Relaxed structures: I4/mmm Ca4As2O(101) on P-3m1 Mg3Sb2(10-11)

1 cell of Ca4As2O(101) on 1 of Mg3Sb2(10-11), with [010] along [1-210]; the film is strained by +2.6% and +0.6% in the plane and −0.5% along its normal. The learned potential PET-MAD placed the film on the substrate, for up to three pairs of terminations. DFT then relaxed up to 6 Å on each side of the interface, with the rest of the substrate held and the rest of the film rigid, and the same atoms of each slab alone.

The interface (12 As, 24 Ca, 21 Mg, 6 O and 14 Sb atoms), relaxed in r2SCAN+rVV10:
77
Lattice="4.5591 0 0 -2.2795 8.2143 0 0 0 61.44" pbc="T T F"
Mg -0.003 1.534 6.714
Sb 2.276 3.074 7.083
Sb 2.277 7.112 7.725
Mg -0.001 5.121 7.768
Mg 2.276 0.375 8.563
Mg 2.282 3.335 9.915
Sb -0.001 4.881 10.641
Mg 2.284 6.996 10.848
Sb 2.28 0.794 11.347
Mg 0 2.308 12.017
Mg 0 5.255 13.404
Sb 2.279 6.769 14.075
Mg 2.28 0.623 14.442
Sb 0 2.692 14.809
Mg 2.279 4.206 15.48
Mg 2.28 7.153 16.866
Sb 2.28 0.453 17.537
Mg 0 2.521 17.904
Sb 2.279 4.589 18.271
Mg 0 6.104 18.942
Mg 2.28 0.836 20.328
Sb 0 2.35 20.999
Mg 2.279 4.419 21.366
Sb 0 6.487 21.733
Mg 2.28 8.002 22.404
Mg 0 2.734 23.791
Sb 2.283 4.226 24.422
Mg 0 6.283 24.724
Sb -0.006 0.224 25.192
Mg 2.277 1.689 25.945
Mg 2.279 4.646 27.167
Sb 0 6.192 27.618
Mg 2.279 8.164 28.248
Sb 2.276 2.21 28.811
Mg -0.001 4.016 29.392
Ca -0.001 7.469 30.33
O 2.279 7.793 30.275
Ca 0 1.584 31.387
As 0 4.566 31.953
Ca 2.28 6.473 32.273
As 2.279 0.484 33.111
Ca 2.281 3.43 33.893
O 2.28 5.969 34.522
Ca 0 6.021 34.556
Ca -0.001 0.347 35.306
As 0.002 3.26 36.103
Ca 2.28 5.331 36.71
As -0.001 7.402 37.319
Ca 2.283 2.102 38.119
Ca 0 4.675 38.871
O 2.28 4.675 38.872
Ca 2.279 7.246 39.627
As 0.002 1.944 40.425
Ca 2.28 4.016 41.031
As -0.001 6.087 41.64
Ca 2.283 0.787 42.44
Ca 0 3.36 43.193
O 2.28 3.36 43.193
Ca 2.279 5.931 43.948
As 0.002 0.629 44.746
Ca 2.28 2.701 45.353
As -0.001 4.772 45.962
Ca 0.004 7.686 46.761
Ca 0 2.044 47.514
O 2.28 2.045 47.514
Ca 2.279 4.616 48.27
As 2.282 7.529 49.067
Ca 2.28 1.386 49.674
As -0.001 3.494 50.216
Ca 0.006 6.467 51.096
Ca 0.002 0.735 51.825
O 2.281 0.668 51.852
Ca 2.279 3.355 52.409
As 2.274 6.306 53.465
Ca 2.283 0.424 54.159
As 0 2.289 54.267
Ca -0.006 4.983 54.763

The strained slab of I4/mmm Ca4As2O(101) alone (12 As, 24 Ca and 6 O atoms), relaxed in r2SCAN+rVV10:
42
Lattice="4.5591 0 0 -2.2795 8.2143 0 0 0 38.4" pbc="T T F"
Ca -0.001 7.25 6.963
O 2.277 7.786 7.071
Ca -0.002 1.559 8.152
As 0 4.56 8.57
Ca 2.28 6.444 8.977
As 2.278 0.494 9.726
Ca 2.28 3.438 10.539
Ca 0 6.004 11.232
O 2.28 6.029 11.238
Ca 0 0.338 11.987
As 0.003 3.25 12.785
Ca 2.281 5.322 13.392
As 0 7.393 14.001
Ca 2.284 2.093 14.8
Ca 0.001 4.665 15.553
O 2.281 4.666 15.553
Ca 2.28 7.237 16.309
As 0.003 1.935 17.106
Ca 2.281 4.007 17.713
As 0 6.078 18.322
Ca 2.284 0.778 19.121
Ca 0.001 3.35 19.874
O 2.281 3.351 19.874
Ca 2.28 5.922 20.63
As 0.003 0.62 21.427
Ca 2.281 2.692 22.034
As 0 4.763 22.643
Ca 0.005 7.677 23.443
Ca 0.001 2.035 24.195
O 2.281 2.036 24.196
Ca 2.28 4.607 24.951
As 2.283 7.519 25.749
Ca 2.281 1.376 26.355
As 0 3.485 26.898
Ca 0.007 6.458 27.777
Ca 0.003 0.726 28.507
O 2.282 0.659 28.533
Ca 2.28 3.346 29.091
As 2.275 6.296 30.147
Ca 2.284 0.414 30.841
As 0.001 2.28 30.949
Ca -0.005 4.973 31.444

The interface (12 As, 24 Ca, 21 Mg, 6 O and 14 Sb atoms), relaxed in r2SCAN+rVV10:
77
Lattice="4.5591 0 0 -2.2795 8.2143 0 0 0 64" pbc="T T F"
Mg -0.003 1.534 7.728
Sb 2.276 3.074 8.097
Sb 2.277 7.112 8.739
Mg -0.001 5.121 8.782
Mg 2.276 0.375 9.578
Mg 2.282 3.335 10.929
Sb -0.001 4.881 11.655
Mg 2.284 6.996 11.862
Sb 2.28 0.794 12.361
Mg 0 2.308 13.031
Mg 0 5.255 14.418
Sb 2.279 6.769 15.089
Mg 2.28 0.623 15.456
Sb 0 2.692 15.823
Mg 2.279 4.206 16.494
Mg 2.28 7.153 17.88
Sb 2.28 0.453 18.551
Mg 0 2.521 18.918
Sb 2.279 4.589 19.285
Mg 0 6.104 19.956
Mg 2.28 0.836 21.343
Sb 0 2.35 22.013
Mg 2.279 4.419 22.38
Sb 0 6.487 22.747
Mg 2.28 8.002 23.418
Mg 0 2.734 24.805
Sb 2.283 4.252 25.396
Mg -0.001 6.344 25.867
Sb -0.006 0.132 26.242
Mg 2.277 1.679 26.748
Mg 2.281 4.782 28.108
Sb 0.006 6.152 29.143
Sb 2.273 2.19 29.463
Mg -0.001 0.064 29.66
Mg -0.003 3.491 30.36
Ca 2.276 5.405 31.537
As 2.277 8.057 32.354
Ca 2.277 1.772 32.484
As -0.004 4.024 33.086
Ca -0.002 6.918 34.112
Ca -0.002 1.405 34.769
O 2.278 1.526 34.781
Ca 2.278 3.867 35.468
As 2.279 6.841 36.334
Ca 2.278 0.723 36.906
As -0.003 2.794 37.515
Ca 0.002 5.709 38.314
Ca -0.002 0.067 39.067
O 2.278 0.068 39.067
Ca 2.276 2.639 39.823
As 2.28 5.551 40.62
Ca -0.002 7.622 41.227
As -0.003 1.479 41.836
Ca 0.002 4.394 42.636
O -0.002 6.967 43.388
Ca 2.278 6.966 43.388
Ca 2.276 1.323 44.144
As 2.28 4.236 44.941
Ca -0.002 6.307 45.548
As -0.003 0.164 46.157
Ca 0.002 3.079 46.957
O -0.002 5.652 47.71
Ca 2.278 5.651 47.709
Ca 2.276 0.008 48.465
As 2.28 2.921 49.263
Ca -0.002 4.992 49.869
As 2.277 7.063 50.478
Ca 0.002 1.764 51.278
O -0.001 4.252 52.005
Ca 2.278 4.301 52.008
Ca 0 6.874 52.735
As 2.278 1.606 53.539
Ca -0.003 3.843 54.256
As 2.273 5.738 54.671
Ca 0 0.559 55.139
O -0.006 2.546 56.191
Ca 2.277 3.121 56.313

The strained slab of I4/mmm Ca4As2O(101) alone (12 As, 24 Ca and 6 O atoms), relaxed in r2SCAN+rVV10:
42
Lattice="4.5591 0 0 -2.2795 8.2143 0 0 0 38.4" pbc="T T F"
Ca 2.275 5.346 6.952
As 2.285 8.037 7.451
Ca 2.287 1.692 7.564
As -0.004 4.019 8.246
Ca 0.005 6.952 9.311
Ca 0.002 1.376 9.89
O 2.283 1.461 9.87
Ca 2.283 3.848 10.621
As 2.283 6.827 11.499
Ca 2.282 0.72 12.041
As 0.001 2.791 12.65
Ca 0.006 5.706 13.449
Ca 0.002 0.064 14.202
O 2.282 0.065 14.202
Ca 2.28 2.636 14.958
As 2.284 5.548 15.755
Ca 0.002 7.619 16.362
As 0.001 1.476 16.971
Ca 0.006 4.391 17.77
O 0.002 6.964 18.523
Ca 2.282 6.963 18.523
Ca 2.28 1.321 19.279
As 2.284 4.233 20.076
Ca 0.002 6.304 20.683
As 0.001 0.161 21.292
Ca 0.006 3.076 22.092
O 0.002 5.649 22.845
Ca 2.282 5.648 22.844
Ca 2.28 0.005 23.6
As 2.284 2.918 24.398
Ca 0.002 4.989 25.004
As 2.281 7.06 25.613
Ca 0.006 1.761 26.413
O 0.003 4.249 27.14
Ca 2.283 4.299 27.143
Ca 0.004 6.871 27.87
As 2.282 1.603 28.674
Ca 0.002 3.84 29.39
As 2.277 5.735 29.805
Ca 0.004 0.556 30.274
O -0.002 2.543 31.326
Ca 2.281 3.118 31.448
